Relaxed structures: Fm-3m SrF2(110) on Pnma CaSnO3(001)

2 cells of SrF2(110) on 1 of CaSnO3(001), with [001] along [100]; the film is strained by −1.6% and −3.4% in the plane and +2.3% along its normal. The learned potential PET-MAD placed the film on the substrate, for up to three pairs of terminations. DFT then relaxed up to 6 Å on each side of the interface, with the rest of the substrate held and the rest of the film rigid, and the same atoms of each slab alone.

The interface (14 Ca, 36 F, 42 O, 14 Sn and 18 Sr atoms), relaxed in r2SCAN+rVV10:
124
Lattice="5.6828 0 0 0 7.8854 0 0 0 50.4" pbc="T T F"
O 1.856 0.077 6.529
O 1.857 3.865 6.529
O 5.346 5.914 6.743
Ca 2.968 5.916 7.009
Ca 2.935 1.973 7.279
O 5.314 1.972 7.539
Sn 0.146 4.022 7.473
Sn 0.145 7.806 7.471
O 3.999 4.301 8.457
O 4.001 7.527 8.456
O 1.009 4.285 9.268
O 1.01 7.541 9.267
O 2.567 1.97 9.55
Sn 2.828 3.944 10.143
Sn 2.829 7.883 10.142
Ca 0.265 1.972 10.238
Ca 5.336 5.914 10.156
O 3.052 5.915 10.716
O 4.504 0.44 11.269
O 4.503 3.503 11.27
O 1.7 0.425 11.837
O 1.7 3.517 11.837
O 0.218 5.914 12.354
Ca 3.147 1.971 12.846
Sn 0 0 12.923
Sn 0 3.943 12.923
Ca 2.535 5.914 13.001
O 5.465 1.971 13.493
O 3.982 4.368 14.01
O 3.982 7.46 14.01
O 1.141 4.368 14.592
O 1.141 7.46 14.592
O 2.624 1.971 15.109
Ca 5.377 5.914 15.601
Sn 2.841 0 15.678
Sn 2.841 3.943 15.678
Ca 0.306 1.971 15.756
O 3.059 5.914 16.248
O 4.542 0.425 16.765
O 4.542 3.517 16.765
O 1.7 0.425 17.347
O 1.7 3.517 17.347
O 0.218 5.914 17.864
Sn 0 0 18.433
Ca 3.147 1.971 18.356
Sn 0 3.943 18.433
Ca 2.535 5.914 18.511
O 5.465 1.971 19.003
O 3.982 4.368 19.52
O 3.982 7.46 19.52
O 1.184 4.375 20.098
O 1.184 7.454 20.098
O 2.639 1.972 20.656
Ca 5.407 5.914 21.098
Ca 0.373 1.972 21.177
Sn 2.865 3.953 21.227
Sn 2.865 7.876 21.227
O 3.123 5.914 21.849
O 4.706 0.334 22.041
O 4.706 3.609 22.041
O 1.754 0.355 22.948
O 1.754 3.589 22.948
O 0.356 5.915 23.686
Sn 5.58 0.07 23.797
Sn 5.58 3.874 23.797
Ca 2.714 5.915 24.24
O 0.245 1.972 24.488
Ca 2.68 1.972 24.492
O 3.929 4.038 24.842
O 3.929 7.792 24.842
F 2.629 1.973 26.803
F 2.608 5.915 26.788
F 5.5 5.916 27.241
Sr 4.125 3.963 27.262
Sr 4.125 7.868 27.262
F 5.415 1.973 27.407
F 2.709 0.005 29.22
Sr 1.251 1.973 29.223
F 2.709 3.942 29.22
Sr 1.264 5.916 29.181
F 5.519 3.971 29.324
F 5.519 7.861 29.324
F 2.659 1.973 31.319
F 5.568 1.973 31.332
Sr 4.112 3.949 31.341
F 2.655 5.916 31.304
F 5.573 5.916 31.337
Sr 4.112 7.883 31.341
F 2.722 0.003 33.409
F 5.498 0.002 33.409
Sr 1.269 1.974 33.409
F 2.722 3.946 33.409
F 5.498 3.944 33.409
Sr 1.269 5.916 33.409
Sr 4.111 0.002 35.497
F 2.657 1.973 35.497
F 5.563 1.974 35.497
Sr 4.111 3.945 35.497
F 2.657 5.915 35.497
F 5.563 5.917 35.497
F 2.722 0.003 37.584
F 5.498 0.002 37.585
Sr 1.269 1.974 37.585
F 2.722 3.946 37.584
F 5.498 3.944 37.585
Sr 1.269 5.916 37.585
Sr 4.111 0.003 39.652
F 2.654 1.972 39.684
F 5.57 1.973 39.683
Sr 4.111 3.945 39.652
F 2.654 5.915 39.684
F 5.57 5.915 39.683
F 2.723 -0.001 41.736
F 5.497 -0.001 41.734
F 2.723 3.942 41.736
F 5.497 3.942 41.734
Sr 1.269 1.971 41.817
Sr 1.269 5.913 41.817
Sr 4.111 3.94 43.703
Sr 4.111 7.883 43.703
F 2.732 1.968 43.841
F 5.493 1.969 43.84
F 2.732 5.911 43.841
F 5.493 5.912 43.84

The strained slab of Fm-3m SrF2(110) alone (36 F and 18 Sr atoms), relaxed in r2SCAN+rVV10:
54
Lattice="5.6828 0 0 0 7.8854 0 0 0 30.24" pbc="T T F"
F 2.734 1.972 6.774
F 5.495 1.972 6.776
F 2.734 5.913 6.776
F 5.493 5.914 6.774
Sr 4.113 0.001 6.914
Sr 4.115 3.944 6.916
Sr 1.274 1.972 8.796
Sr 1.273 5.916 8.796
F 2.728 0.002 8.878
F 5.503 0 8.883
F 2.726 3.944 8.882
F 5.501 3.945 8.883
F 2.656 1.973 10.936
F 5.572 1.974 10.938
F 2.656 5.918 10.935
F 5.572 5.916 10.938
Sr 4.116 0 10.969
Sr 4.114 3.944 10.966
F 2.725 0.004 13.034
F 5.502 0.003 13.034
Sr 1.273 1.975 13.034
F 2.725 3.947 13.034
F 5.502 3.946 13.034
Sr 1.273 5.918 13.034
Sr 4.114 0.004 15.122
F 2.66 1.974 15.122
F 5.566 1.976 15.122
Sr 4.114 3.947 15.122
F 2.66 5.917 15.122
F 5.566 5.918 15.122
F 2.725 0.004 17.21
F 5.502 0.003 17.21
Sr 1.273 1.975 17.21
F 2.725 3.947 17.21
F 5.502 3.946 17.21
Sr 1.273 5.918 17.21
Sr 4.114 0.004 19.277
F 2.657 1.974 19.309
F 5.574 1.974 19.308
Sr 4.114 3.947 19.277
F 2.657 5.917 19.309
F 5.574 5.917 19.308
F 2.726 0.001 21.361
F 5.5 0.001 21.359
Sr 1.272 1.972 21.442
F 2.726 3.944 21.361
F 5.5 3.944 21.359
Sr 1.272 5.915 21.442
Sr 4.114 3.942 23.328
Sr 4.114 7.884 23.328
F 2.735 1.97 23.466
F 5.497 1.971 23.465
F 2.735 5.913 23.466
F 5.497 5.913 23.465
